Relaxed structures: P-3m1 SrMg2Bi2(10-11) on I-42m Zr3GeO8(101)

2 cells of SrMg2Bi2(10-11) on 3 of Zr3GeO8(101), with [11-2-3] along [1-3-1]; the film is strained by +2.5% and −1.1% in the plane and −0.1% along its normal. The learned potential PET-MAD placed the film on the substrate, for up to three pairs of terminations. DFT then relaxed up to 6 Å on each side of the interface, with the rest of the substrate held and the rest of the film rigid, and the same atoms of each slab alone.

The interface (24 Bi, 12 Ge, 24 Mg, 96 O, 12 Sr and 36 Zr atoms), relaxed in r2SCAN+rVV10:
204
Lattice="7.5133 5.7962 0 -7.5133 5.7962 0 0 0 53.76" pbc="T T F"
O 1.464 1.524 7.329
O -1.04 7.32 7.329
O 3.969 7.32 7.329
O -4.061 4.842 7.662
O 0.948 4.842 7.662
O 5.957 4.842 7.662
Zr 0.291 3.009 7.993
Zr -2.214 8.805 7.993
Zr 2.795 8.805 7.993
O -1.32 4.409 8.666
O 3.689 4.409 8.666
Zr -5.052 6.253 8.696
Zr -0.043 6.253 8.696
Zr 4.965 6.253 8.696
O 1.185 10.205 8.666
O -0.934 1.756 9.159
O -3.439 7.552 9.159
O 1.57 7.552 9.159
O -3.574 2.845 9.62
O 1.434 2.845 9.62
O -1.07 8.641 9.62
Ge -2.403 4.138 10.02
Ge 2.606 4.138 10.02
Ge 0.102 9.935 10.02
O -3.531 5.363 10.576
O 1.478 5.363 10.576
O 6.487 5.363 10.576
O -5.987 6.179 10.586
O -0.978 6.179 10.586
O 4.031 6.179 10.586
Zr -0.011 1.646 11.098
Zr -2.515 7.442 11.098
Zr 2.494 7.442 11.098
O -1.388 3.606 11.35
O 3.621 3.606 11.35
O 1.116 9.402 11.35
O -4.046 3.163 12.127
O 0.963 3.163 12.127
O -1.542 8.959 12.127
Zr -4.994 5.104 12.254
Zr 0.015 5.104 12.254
Zr 5.024 5.104 12.254
O -1.521 1.228 12.405
O -4.026 7.024 12.405
O 0.983 7.024 12.405
O -6.444 6.565 13.13
O -1.435 6.565 13.13
O 3.573 6.565 13.13
Zr -2.504 2.743 13.37
Zr 2.504 2.743 13.37
Zr 0 8.539 13.37
O -0.986 4.027 13.848
O 4.023 4.027 13.848
O 1.519 9.823 13.848
O -3.573 4.875 13.94
O 1.435 4.875 13.94
O -1.069 10.671 13.94
Ge 0 0.386 14.499
Ge -2.504 6.182 14.499
Ge 2.504 6.182 14.499
O -1.069 1.692 15.059
O -3.573 7.489 15.059
O 1.435 7.489 15.059
O 1.519 2.541 15.151
O -0.985 8.337 15.151
O 4.023 8.337 15.151
Zr 0 3.825 15.629
Zr -2.504 9.621 15.629
Zr 2.504 9.621 15.629
O -6.444 5.799 15.868
O -1.435 5.799 15.868
O 3.573 5.799 15.868
O -4.023 5.339 16.587
O 0.986 5.339 16.587
O 5.994 5.339 16.587
Zr -5.009 7.264 16.758
Zr 0 7.264 16.758
Zr 5.009 7.264 16.758
O -1.519 3.392 16.929
O 3.49 3.392 16.929
O 0.985 9.188 16.929
O 1.069 2.933 17.648
O -1.435 8.729 17.648
O 3.573 8.729 17.648
Zr -2.504 4.907 17.887
Zr 2.504 4.907 17.887
Zr 0 10.703 17.887
O -5.994 6.191 18.365
O -0.986 6.191 18.365
O 4.023 6.191 18.365
O -1.069 1.243 18.457
O -3.573 7.039 18.457
O 1.435 7.039 18.457
Ge 0 2.55 19.017
Ge -2.504 8.346 19.017
Ge 2.504 8.346 19.017
O -1.073 3.848 19.582
O 3.945 3.846 19.582
O 1.428 9.635 19.576
O -3.508 4.73 19.701
O 1.509 4.712 19.678
O -0.978 10.548 19.69
Zr -5 6.035 20.143
Zr 4.977 6.025 20.141
Zr -0.019 6.022 20.172
O 3.64 7.942 20.297
O -1.332 7.968 20.289
O 1.088 2.13 20.351
O -1.52 1.742 21.148
O -3.97 7.508 21.162
O 1.002 7.515 21.232
Zr 2.501 3.623 21.283
Zr -2.536 3.659 21.278
Zr -0.016 9.431 21.255
O 3.486 5.519 21.429
O -1.544 5.557 21.44
O -6.459 5.509 21.473
O 1.06 5.051 22.192
O 6.11 5.106 22.196
Zr -0.004 1.187 22.338
O -3.904 5.1 22.358
Zr 2.481 6.912 22.521
Zr -2.549 6.966 22.587
O 3.888 8.334 22.74
O 1.467 2.471 22.794
O -1.146 8.451 22.81
O -1.241 3.521 23.148
O 3.74 3.539 23.171
O 1.273 9.329 23.237
Ge 5.075 4.637 23.579
Ge 0.026 4.709 23.618
Ge -4.896 4.628 23.765
O 4.171 6.116 23.983
O -0.854 6.205 24.003
O -0.747 1.176 24.22
Zr -2.498 2.173 24.396
O -5.866 6.008 24.367
O 1.632 6.971 24.366
O -3.424 7.089 24.366
Zr 0.001 8.115 24.464
Zr 2.392 2.254 24.576
O -3.772 3.874 24.901
O 1.09 4.112 24.861
O -1.411 9.922 24.948
Mg -0.09 11.495 25.599
Sr 1.717 5.811 26.627
Mg -3.637 3.785 26.846
Bi 5.029 6.893 27.241
Bi 1.071 9.352 27.209
Sr -2.212 9.196 27.468
Bi 1.987 2.596 27.562
Bi -1.713 5.802 27.641
Mg -0.771 3.152 28.464
Mg -4.492 6.019 28.602
Mg 4.68 6.435 30.088
Mg 0.904 9.21 30.086
Bi 1.894 6.593 30.778
Bi -1.894 9.547 30.818
Sr 2.238 3.217 31.071
Sr -1.46 6.096 31.078
Bi -1.161 2.678 31.376
Bi -4.918 5.576 31.376
Mg 7.289 5.807 32.16
Mg 3.532 8.705 32.16
Mg 1.635 6.262 33.702
Mg -2.122 9.16 33.702
Bi 2.573 3.597 34.484
Bi -1.184 6.495 34.484
Sr -0.84 3.085 34.767
Sr -4.596 5.983 34.767
Bi 7.019 5.468 35.051
Bi 3.263 8.367 35.051
Mg 4.2 5.699 35.835
Mg 0.443 8.598 35.835
Mg 2.302 3.256 37.377
Mg -1.454 6.154 37.377
Bi -0.516 3.489 38.159
Bi -4.273 6.387 38.159
Sr 7.341 5.875 38.442
Sr 3.584 8.774 38.442
Bi 3.93 5.361 38.726
Bi 0.174 8.259 38.726
Mg 1.111 5.592 39.51
Mg -2.646 8.49 39.51
Mg -0.787 3.149 41.052
Mg -4.544 6.047 41.052
Bi 0.151 0.483 41.834
Bi -3.605 3.382 41.834
Sr 4.252 5.768 42.117
Sr 0.495 8.666 42.117
Bi 0.832 5.226 42.406
Bi -2.925 8.124 42.406
Mg 1.756 2.543 43.251
Mg -2.001 5.441 43.251
Mg 7.325 5.837 44.702
Mg 3.568 8.735 44.702
Bi 4.56 6.146 45.613
Bi 0.803 9.044 45.613
Sr 1.18 5.67 45.733
Sr -2.577 8.568 45.733
Bi 1.53 2.25 46.172
Bi -2.227 5.148 46.172
Mg -1.288 2.488 46.439
Mg -5.044 5.386 46.439

The strained slab of P-3m1 SrMg2Bi2(10-11) alone (24 Bi, 24 Mg and 12 Sr atoms), relaxed in r2SCAN+rVV10:
60
Lattice="7.5133 5.7962 0 -7.5133 5.7962 0 0 0 33.6" pbc="T T F"
Mg 0.312 0.617 6.958
Mg -3.444 3.515 6.958
Bi 5.01 6.652 7.239
Bi 1.254 9.55 7.239
Sr 1.611 6.146 7.707
Sr -2.145 9.045 7.707
Bi 1.986 2.771 7.769
Bi -1.77 5.669 7.769
Mg -0.782 3.072 8.719
Mg -4.538 5.97 8.719
Mg 4.784 6.357 10.18
Mg 1.027 9.256 10.18
Bi 1.957 6.582 11.012
Bi -1.8 9.48 11.012
Sr 2.286 3.145 11.265
Sr -1.471 6.043 11.265
Bi -1.114 2.638 11.586
Bi -4.871 5.537 11.586
Mg 7.336 5.768 12.369
Mg 3.579 8.666 12.369
Mg 1.682 6.222 13.912
Mg -2.075 9.12 13.912
Bi 2.62 3.557 14.694
Bi -1.137 6.455 14.694
Sr -0.793 3.045 14.976
Sr -4.55 5.944 14.976
Bi 3.31 8.327 15.261
Bi -0.447 11.225 15.261
Mg 4.247 5.66 16.044
Mg 0.49 8.558 16.044
Mg 2.349 3.217 17.587
Mg -1.408 6.115 17.587
Bi -0.469 3.45 18.369
Bi -4.226 6.348 18.369
Sr 7.388 5.836 18.651
Sr 3.631 8.734 18.651
Bi 3.977 5.321 18.936
Bi 0.221 8.219 18.936
Mg 1.157 5.552 19.719
Mg -2.599 8.45 19.719
Mg -0.74 3.109 21.262
Mg -4.497 6.007 21.262
Bi 0.198 0.444 22.044
Bi -3.558 3.342 22.044
Sr 4.299 5.728 22.326
Sr 0.542 8.626 22.326
Bi 0.879 5.186 22.615
Bi -2.878 8.084 22.615
Mg 1.803 2.504 23.461
Mg -1.954 5.402 23.461
Mg 7.372 5.797 24.912
Mg 3.615 8.695 24.912
Bi 4.607 6.106 25.822
Bi 0.85 9.004 25.822
Sr 1.227 5.63 25.943
Sr -2.53 8.528 25.943
Bi 1.577 2.21 26.381
Bi -2.18 5.109 26.381
Mg -1.241 2.448 26.648
Mg -4.997 5.346 26.648

The interface (24 Bi, 12 Ge, 24 Mg, 96 O, 12 Sr and 36 Zr atoms), relaxed in r2SCAN+rVV10:
204
Lattice="7.5133 5.7962 0 -7.5133 5.7962 0 0 0 53.76" pbc="T T F"
O -1.5 4.927 7.354
O 3.509 4.927 7.354
O 1.005 10.723 7.354
O -0.959 1.69 7.911
Zr -5.177 6.453 7.941
Zr -0.169 6.453 7.941
Zr 4.84 6.453 7.941
O -3.464 7.486 7.911
O 1.545 7.486 7.911
O -3.405 2.637 8.125
O 1.604 2.637 8.125
O -0.9 8.433 8.125
Ge -2.491 4.108 8.558
Ge 2.518 4.108 8.558
Ge 0.013 9.904 8.558
O -3.854 5.179 9.072
O 1.154 5.179 9.072
O 6.163 5.179 9.072
O -6.137 6.301 9.628
O -1.129 6.301 9.628
O 3.88 6.301 9.628
Zr -0.112 1.923 9.692
Zr -2.617 7.719 9.692
Zr 2.392 7.719 9.692
O -1.425 3.72 9.963
O 3.584 3.72 9.963
O 1.079 9.516 9.963
O -4.02 3.226 10.851
O 0.989 3.226 10.851
O -1.515 9.022 10.851
O -1.448 1.243 11.095
Zr -5.019 5.121 11.073
Zr -0.01 5.121 11.073
Zr 4.998 5.121 11.073
O -3.952 7.04 11.095
O 1.056 7.04 11.095
O -6.288 6.58 12.082
O -1.28 6.58 12.082
O 3.729 6.58 12.082
Zr -2.538 2.7 12.16
Zr 2.47 2.7 12.16
Zr -0.034 8.496 12.16
O -0.986 4.027 12.637
O 4.023 4.027 12.637
O 1.519 9.823 12.637
O -3.573 4.875 12.73
O 1.435 4.875 12.73
O -1.069 10.671 12.73
Ge 0 0.386 13.289
Ge -2.504 6.182 13.289
Ge 2.504 6.182 13.289
O -1.069 1.692 13.848
O -3.573 7.489 13.848
O 1.435 7.489 13.848
O 1.519 2.541 13.941
O -0.985 8.337 13.941
O 4.023 8.337 13.941
Zr 0 3.825 14.418
Zr -2.504 9.621 14.418
Zr 2.504 9.621 14.418
O -6.444 5.799 14.658
O -1.435 5.799 14.658
O 3.573 5.799 14.658
O -4.023 5.339 15.377
O 0.986 5.339 15.377
O 5.994 5.339 15.377
Zr -5.009 7.264 15.547
Zr 0 7.264 15.547
Zr 5.009 7.264 15.547
O -1.519 3.392 15.718
O 3.49 3.392 15.718
O 0.985 9.188 15.718
O 1.069 2.933 16.437
O -1.435 8.729 16.437
O 3.573 8.729 16.437
Zr -2.504 4.907 16.677
Zr 2.504 4.907 16.677
Zr 0 10.703 16.677
O -1.069 1.243 17.247
O -5.994 6.191 17.154
O -0.986 6.191 17.154
O 4.023 6.191 17.154
O -3.573 7.039 17.247
O 1.435 7.039 17.247
Ge 0 2.55 17.806
Ge -2.504 8.346 17.806
Ge 2.504 8.346 17.806
O -1.069 3.857 18.365
O 3.94 3.857 18.365
O 1.435 9.653 18.365
O -3.49 4.705 18.458
O 1.519 4.705 18.458
O -0.986 10.501 18.458
Zr -5.009 5.989 18.935
Zr 0 5.989 18.935
Zr 5.009 5.989 18.935
O 1.069 2.167 19.175
O -1.435 7.963 19.175
O 3.573 7.963 19.175
O -1.505 1.686 19.905
O -4.024 7.501 19.912
O 0.978 7.491 19.884
Zr -2.486 3.623 20.038
Zr 2.522 3.645 20.058
Zr 0 9.422 20.07
O -6.535 5.562 20.192
O -1.522 5.562 20.207
O 3.475 5.575 20.209
O -3.883 5.103 20.965
O 1.118 5.127 21.006
O 6.119 5.108 20.993
Zr 0.021 1.26 21.215
Zr -2.506 7.061 21.21
Zr 2.468 7.086 21.212
O 4.031 8.364 21.645
O 1.526 2.585 21.683
O -1.025 3.367 21.721
O 4.002 3.406 21.748
O -0.969 8.324 21.725
O 1.488 9.16 21.671
Ge -4.974 4.635 22.265
Ge 0.057 4.628 22.337
Ge 5.079 4.675 22.369
O -6.096 5.904 22.73
O -1.04 5.949 22.779
O 4.005 6.046 22.778
O -3.519 6.845 23.049
O -0.912 1.121 23.135
O 1.565 7.006 23.13
Zr -2.494 2.359 23.41
Zr 2.558 2.518 23.466
Zr -0.15 8.206 23.615
O -3.958 4.19 23.671
O 1.137 4.35 23.707
O -1.277 10.124 23.66
Zr -2.408 5.585 24.35
O -1.462 3.791 24.398
O 3.506 3.999 24.397
Zr 2.656 5.783 24.44
Zr -7.276 5.74 24.469
O 1.001 9.649 24.559
O 1.353 1.693 24.793
O -1.521 7.394 24.847
O 3.905 7.46 24.993
Mg 2.64 9.07 25.463
Sr 0.318 3.503 26.215
Mg -1.762 7.453 26.789
Bi 1.101 6.895 26.965
Bi -3.026 4.764 27.197
Bi 0.112 0.426 27.51
Sr 4.401 6.983 27.545
Bi 3.854 3.632 27.689
Mg -4.676 6.815 28.454
Mg -0.944 9.69 28.618
Mg 1.181 7.01 29.941
Mg -2.581 4.236 30.058
Bi 0.205 4.419 30.745
Bi 3.966 7.361 30.808
Sr -0.13 1.046 31.038
Sr 3.568 3.907 31.089
Bi -4.241 6.287 31.354
Bi -0.485 9.185 31.354
Mg -1.421 6.518 32.138
Mg 2.335 9.416 32.138
Mg 0.476 4.075 33.68
Mg 4.233 6.973 33.68
Bi -0.462 1.41 34.463
Bi 3.295 4.308 34.463
Sr -4.562 6.694 34.745
Sr -0.806 9.592 34.745
Bi -1.152 6.179 35.029
Bi 2.605 9.077 35.029
Mg -2.089 3.512 35.813
Mg 1.668 6.41 35.813
Mg -0.191 1.069 37.355
Mg 3.565 3.967 37.355
Bi -4.886 7.098 38.138
Bi -1.13 9.996 38.138
Sr -1.473 6.586 38.42
Sr 2.283 9.484 38.42
Bi -1.82 3.174 38.704
Bi 1.937 6.072 38.704
Mg 1 3.405 39.488
Mg 4.757 6.303 39.488
Mg -4.615 6.758 41.03
Mg -0.859 9.656 41.03
Bi -1.797 6.991 41.812
Bi 1.959 9.889 41.812
Sr -2.141 3.58 42.095
Sr 1.616 6.479 42.095
Bi 1.279 3.039 42.384
Bi 5.036 5.937 42.384
Mg 0.355 0.356 43.23
Mg 4.112 3.254 43.23
Mg -1.457 6.548 44.68
Mg 2.3 9.446 44.68
Bi -2.449 3.958 45.591
Bi 1.308 6.856 45.591
Sr 0.931 3.482 45.711
Sr 4.687 6.381 45.711
Bi -6.932 5.859 46.15
Bi -3.176 8.757 46.15
Mg -4.115 6.097 46.417
Mg -0.358 8.995 46.417

The interface (24 Bi, 12 Ge, 24 Mg, 96 O, 12 Sr and 36 Zr atoms), relaxed in r2SCAN+rVV10:
204
Lattice="7.5133 5.7962 0 -7.5133 5.7962 0 0 0 53.76" pbc="T T F"
O 1.061 2.664 7.273
O -1.444 8.46 7.273
O 3.565 8.46 7.273
Ge -2.949 3.693 8.21
Ge 2.06 3.693 8.21
Ge -0.445 9.489 8.21
O -3.428 5.371 8.395
O 1.581 5.371 8.395
O 6.59 5.371 8.395
O -5.923 6.124 8.478
O -0.914 6.124 8.478
O 4.095 6.124 8.478
Zr 0.092 1.469 8.813
O -1.339 3.428 8.832
O 3.669 3.428 8.832
Zr -2.413 7.265 8.813
Zr 2.596 7.265 8.813
O 1.165 9.224 8.832
O -3.894 3.191 9.782
O 1.115 3.191 9.782
O -1.39 8.987 9.782
Zr -5.028 5.171 9.942
Zr -0.019 5.171 9.942
Zr 4.989 5.171 9.942
O -1.487 1.213 10.239
O -3.991 7.009 10.239
O 1.017 7.009 10.239
O -6.466 6.597 10.915
O -1.457 6.597 10.915
O 3.552 6.597 10.915
Zr -2.447 2.693 11.212
Zr 2.562 2.693 11.212
Zr 0.057 8.489 11.212
O -0.946 4.005 11.557
O 4.063 4.005 11.557
O 1.558 9.801 11.557
O -3.559 4.852 11.756
O 1.45 4.852 11.756
O -1.055 10.649 11.756
Ge -0.013 0.372 12.275
Ge -2.518 6.168 12.275
Ge 2.491 6.168 12.275
O -1.069 1.692 12.84
O -3.573 7.489 12.84
O 1.435 7.489 12.84
O 1.519 2.541 12.932
O -0.985 8.337 12.932
O 4.023 8.337 12.932
Zr 0 3.825 13.41
Zr -2.504 9.621 13.41
Zr 2.504 9.621 13.41
O -6.444 5.799 13.649
O -1.435 5.799 13.649
O 3.573 5.799 13.649
O -4.023 5.339 14.368
O 0.986 5.339 14.368
O 5.994 5.339 14.368
Zr -5.009 7.264 14.539
Zr 0 7.264 14.539
Zr 5.009 7.264 14.539
O -1.519 3.392 14.71
O 3.49 3.392 14.71
O 0.985 9.188 14.71
O 1.069 2.933 15.429
O -1.435 8.729 15.429
O 3.573 8.729 15.429
Zr -2.504 4.907 15.668
Zr 2.504 4.907 15.668
Zr 0 10.703 15.668
O -5.994 6.191 16.146
O -0.986 6.191 16.146
O 4.023 6.191 16.146
O -1.069 1.243 16.238
O -3.573 7.039 16.238
O 1.435 7.039 16.238
Ge 0 2.55 16.798
Ge -2.504 8.346 16.798
Ge 2.504 8.346 16.798
O -1.069 3.857 17.357
O 3.94 3.857 17.357
O -3.49 4.705 17.449
O 1.519 4.705 17.449
O 1.435 9.653 17.357
O -0.986 10.501 17.449
Zr -5.009 5.989 17.927
Zr 0 5.989 17.927
Zr 5.009 5.989 17.927
O 1.069 2.167 18.166
O -1.435 7.963 18.166
O 3.573 7.963 18.166
O -1.519 1.707 18.885
O -4.023 7.503 18.885
O 0.986 7.504 18.885
Zr -2.504 3.632 19.056
Zr 2.504 3.632 19.056
Zr 0 9.428 19.056
O -6.528 5.556 19.227
O -1.519 5.556 19.227
O 3.49 5.556 19.227
O -3.969 5.107 19.921
O 1.038 5.085 19.907
O 6.028 5.056 19.887
Zr 0.041 1.308 20.164
Zr -2.476 7.093 20.18
Zr 2.544 7.09 20.174
O 1.553 2.547 20.662
O -0.964 8.364 20.679
O 4.03 8.364 20.655
O -1.084 3.414 20.799
O 3.904 3.43 20.826
O 1.405 9.266 20.822
Ge 4.932 4.805 21.25
Ge -5.072 4.84 21.28
Ge -0.048 4.772 21.266
O -1.145 1.009 21.814
O -1.179 6.024 21.799
O 3.791 6.035 21.8
O -6.18 6.107 21.862
O -3.62 6.886 21.895
O 1.379 6.861 21.901
Zr -2.453 2.481 22.496
Zr 0.057 8.316 22.484
Zr 2.499 2.479 22.554
O 1.039 4.226 22.576
O -3.999 4.343 22.625
O -1.545 10.119 22.641
O -1.584 4.129 23.529
Zr 2.273 5.935 23.516
Zr 7.228 5.948 23.521
Zr -2.664 5.995 23.51
O 0.939 9.938 23.511
O 3.392 4.136 23.603
O -1.376 7.715 23.762
O 3.6 7.691 23.788
O 1.158 1.843 24.064
O -1.353 1.716 24.168
O -3.8 7.554 24.344
O 1.242 7.571 24.398
Zr -2.465 9.248 24.542
Zr 2.549 9.273 24.481
Zr -0.088 3.386 24.618
O 0.961 5.066 24.959
O 6.33 4.891 25.124
O -3.602 4.969 25.074
Mg 0.897 6.707 26.125
Sr -4.951 7.188 26.461
Mg -2.789 4.612 26.846
Bi -1.644 7.241 27.251
Bi 1.956 9.569 27.409
Bi -0.775 2.551 27.515
Bi 3.057 5.013 27.479
Sr -1.136 10.703 27.546
Mg 3.865 7.64 28.447
Mg 0.297 5.008 28.577
Mg -1.765 7.529 30.096
Mg -5.473 4.596 30.155
Bi -4.556 7.238 30.783
Bi -0.776 10.168 30.874
Sr -0.404 1.979 31.093
Sr 3.347 4.811 31.069
Bi -0.071 5.374 31.384
Bi 3.686 8.272 31.384
Mg -2.891 5.143 32.167
Mg 0.866 8.041 32.167
Mg -4.788 7.586 33.71
Mg -1.031 10.484 33.71
Bi -0.093 1.557 34.492
Bi 3.664 4.455 34.492
Sr 0.251 4.967 34.775
Sr 4.007 7.865 34.775
Bi -3.16 5.482 35.059
Bi 0.597 8.38 35.059
Mg -5.98 5.251 35.842
Mg -2.223 8.149 35.842
Mg -0.364 1.898 37.385
Mg 3.393 4.796 37.385
Bi 0.575 4.563 38.167
Bi 4.331 7.461 38.167
Sr -2.838 5.075 38.45
Sr 0.918 7.973 38.45
Bi -6.249 5.59 38.734
Bi -2.492 8.488 38.734
Mg 2.201 2.461 39.517
Mg 5.958 5.359 39.517
Mg 0.304 4.904 41.06
Mg 4.06 7.802 41.06
Bi -2.515 4.671 41.842
Bi 1.242 7.569 41.842
Sr -5.928 5.183 42.124
Sr -2.171 8.081 42.124
Bi 1.922 2.826 42.413
Bi 5.679 5.725 42.413
Mg -0.91 2.611 43.259
Mg 2.846 5.509 43.259
Mg -2.855 5.113 44.71
Mg 0.902 8.011 44.71
Bi -5.62 4.805 45.62
Bi -1.863 7.703 45.62
Sr 2.271 2.382 45.741
Sr 6.027 5.281 45.741
Bi -1.136 2.904 46.179
Bi 2.62 5.802 46.179
Mg -0.197 5.564 46.446
Mg 3.56 8.462 46.446
